Relaxed structures from a DFT study of these cases:
- Pb (Fm-3m)
- pseudomorphic Pb on monolayer WS2

They can include metastable forms and reference structures, such as a clean host or a free molecule. Learned potentials proposed many of the starting structures, and made any amorphous part.

Whole layers (PbS2W), relaxed in r2SCAN+rVV10:
4
Lattice="3.1701 0 0 1.5851 2.7454 0 0 0 25.1" pbc="T T F"
S 1.585 0.97 1.601
W 3.17 0.055 3.164
S 1.585 0.97 4.732
Pb 3.17 1.664 8.255

Whole layers (PbS2W), relaxed in r2SCAN+rVV10:
4
Lattice="3.1701 0 0 1.5851 2.7454 0 0 0 25.1" pbc="T T F"
S 1.265 1.1 1.601
W 2.85 0.185 3.164
S 1.265 1.1 4.732
Pb 2.546 2.191 8.256

Whole layers (PbS2W), relaxed in r2SCAN+rVV10:
4
Lattice="3.1701 0 0 1.5851 2.7454 0 0 0 25.1" pbc="T T F"
S 1.588 0.914 1.786
W 1.588 2.744 3.349
S 1.588 0.913 4.916
Pb 1.576 0.92 8.421

Whole layers (PbS2W), relaxed in r2SCAN+rVV10:
4
Lattice="3.1701 0 0 1.5851 2.7454 0 0 0 25.1" pbc="T T F"
S 1.375 1.273 1.654
W 2.961 0.358 3.218
S 1.375 1.273 4.785
Pb 1.421 1.215 8.295

Whole layers (PbS2W), relaxed in PBEsol:
4
Lattice="3.1463 0 0 1.5732 2.7248 0 0 0 24.9115" pbc="T T F"
S 1.576 0.907 1.756
W 1.576 2.723 3.324
S 1.576 0.906 4.896
Pb 1.565 0.913 8.374

Whole layers (PbS2W), relaxed in rev-vdW-DF2:
4
Lattice="3.1733 0 0 1.5866 2.7482 0 0 0 25.1254" pbc="T T F"
S 1.588 0.915 1.776
W 1.588 2.747 3.353
S 1.588 0.915 4.934
Pb 1.581 0.919 8.438

Whole layers (Pb2S2W), relaxed in r2SCAN+rVV10:
5
Lattice="3.1701 0 0 1.5851 2.7454 0 0 0 25.1" pbc="T T F"
S 1.583 0.185 1.85
W 1.583 2.015 3.413
S 1.583 0.185 4.981
Pb 1.584 2.013 8.242
Pb 1.584 0.182 11.126

Whole layers (Pb2S2W), relaxed in r2SCAN+rVV10:
5
Lattice="3.1701 0 0 1.5851 2.7454 0 0 0 25.1" pbc="T T F"
S 1.579 0.887 1.678
W 1.58 2.718 3.241
S 1.58 0.887 4.81
Pb 3.177 1.789 8.048
Pb 1.594 2.704 10.95

Whole layers (Pb2S2W), relaxed in r2SCAN+rVV10:
5
Lattice="3.1701 0 0 1.5851 2.7454 0 0 0 25.1" pbc="T T F"
S 1.585 0.889 1.689
W 1.585 2.72 3.252
S 1.585 0.889 4.82
Pb 3.17 1.788 8.037
Pb 1.585 0.869 10.929

Whole layers (Pb2S2W), relaxed in r2SCAN+rVV10:
5
Lattice="3.1701 0 0 1.5851 2.7454 0 0 0 25.1" pbc="T T F"
S 1.664 0.922 1.713
W 0.079 0.007 3.276
S 1.665 0.923 4.844
Pb 3.059 1.74 8.068
Pb 0.666 0.359 10.986

Whole layers (Pb2S2W), relaxed in r2SCAN+rVV10:
5
Lattice="3.1701 0 0 1.5851 2.7454 0 0 0 25.1" pbc="T T F"
S 1.59 0.789 1.712
W 1.59 2.619 3.275
S 1.59 0.788 4.843
Pb 3.163 1.926 8.068
Pb 1.578 1.948 10.987

Whole layers (Pb2S2W), relaxed in PBEsol:
5
Lattice="3.1463 0 0 1.5732 2.7248 0 0 0 24.9115" pbc="T T F"
S 1.042 0.602 1.873
W 4.188 2.419 3.441
S 1.043 0.603 5.015
Pb 2.4 1.388 8.165
Pb 4.691 2.713 11.087

Whole layers (Pb2S2W), relaxed in rev-vdW-DF2:
5
Lattice="3.1733 0 0 1.5866 2.7482 0 0 0 25.1254" pbc="T T F"
S 1.032 0.605 1.886
W 4.205 2.438 3.462
S 1.033 0.606 5.045
Pb 2.437 1.398 8.236
Pb 1.597 2.744 11.196

Whole layers (Pb3S2W), relaxed in r2SCAN+rVV10:
6
Lattice="3.1701 0 0 1.5851 2.7454 0 0 0 25.1" pbc="T T F"
S 1.191 0.818 1.711
W 4.361 2.648 3.274
S 1.191 0.817 4.843
Pb 2.775 2.063 8.224
Pb 4.366 2.099 11.319
Pb 2.777 2.09 14.448

Whole layers (Pb3S2W), relaxed in r2SCAN+rVV10:
6
Lattice="3.1701 0 0 1.5851 2.7454 0 0 0 25.1" pbc="T T F"
S 1.585 0.873 1.46
W 1.585 2.703 3.023
S 1.585 0.873 4.591
Pb 3.17 1.803 7.993
Pb 1.585 0.875 11.082
Pb 3.17 1.814 14.227

Whole layers (Pb3S2W), relaxed in r2SCAN+rVV10:
6
Lattice="3.1701 0 0 1.5851 2.7454 0 0 0 25.1" pbc="T T F"
S 1.589 0.873 1.468
W 1.589 2.703 3.032
S 1.589 0.872 4.6
Pb 3.17 1.802 7.993
Pb 1.58 0.887 11.076
Pb 1.578 2.717 14.206

Whole layers (Pb3S2W), relaxed in r2SCAN+rVV10:
6
Lattice="3.1701 0 0 1.5851 2.7454 0 0 0 25.1" pbc="T T F"
S 1.614 0.878 1.479
W 1.614 2.708 3.042
S 1.614 0.878 4.611
Pb 3.156 1.796 7.989
Pb 4.73 2.714 11.074
Pb 1.546 0.886 14.202

Whole layers (Pb3S2W), relaxed in r2SCAN+rVV10:
6
Lattice="3.1701 0 0 1.5851 2.7454 0 0 0 25.1" pbc="T T F"
S 1.579 0.877 1.47
W 1.579 2.707 3.033
S 1.579 0.877 4.602
Pb 3.181 1.799 7.988
Pb 1.59 2.713 11.08
Pb 3.182 1.801 14.222

Whole layers (Pb3S2W), relaxed in r2SCAN+rVV10:
6
Lattice="3.1701 0 0 1.5851 2.7454 0 0 0 25.1" pbc="T T F"
S 1.617 0.157 1.627
W 1.617 1.987 3.191
S 1.617 0.157 4.759
Pb 1.555 2.036 8.199
Pb 1.55 0.211 11.277
Pb 3.129 1.129 14.407

Whole layers (Pb3S2W), relaxed in r2SCAN+rVV10:
6
Lattice="3.1701 0 0 1.5851 2.7454 0 0 0 25.1" pbc="T T F"
S 1.6 0.172 1.621
W 1.6 2.003 3.184
S 1.6 0.172 4.752
Pb 1.567 2.024 8.195
Pb 1.571 0.203 11.282
Pb 1.564 2.019 14.425

Whole layers (Pb3S2W), relaxed in r2SCAN+rVV10:
6
Lattice="3.1701 0 0 1.5851 2.7454 0 0 0 25.1" pbc="T T F"
S 3.081 1.936 1.679
W 1.496 1.021 3.242
S 3.081 1.936 4.811
Pb 4.332 2.711 8.19
Pb 1.92 1.319 11.284
Pb 4.308 2.704 14.413

Whole layers (Pb3S2W), relaxed in PBEsol:
6
Lattice="3.1463 0 0 1.5732 2.7248 0 0 0 24.9115" pbc="T T F"
S 0.981 0.573 1.645
W 4.127 2.389 3.213
S 0.981 0.573 4.786
Pb 2.2 1.264 8.147
Pb 4.494 2.589 11.237
Pb 2.179 1.252 14.349

Whole layers (Pb3S2W), relaxed in rev-vdW-DF2:
6
Lattice="3.1733 0 0 1.5866 2.7482 0 0 0 25.1254" pbc="T T F"
S 0.964 0.556 1.672
W 4.138 2.388 3.248
S 0.965 0.556 4.83
Pb 2.25 1.298 8.189
Pb 4.559 2.633 11.318
Pb 2.215 1.282 14.478
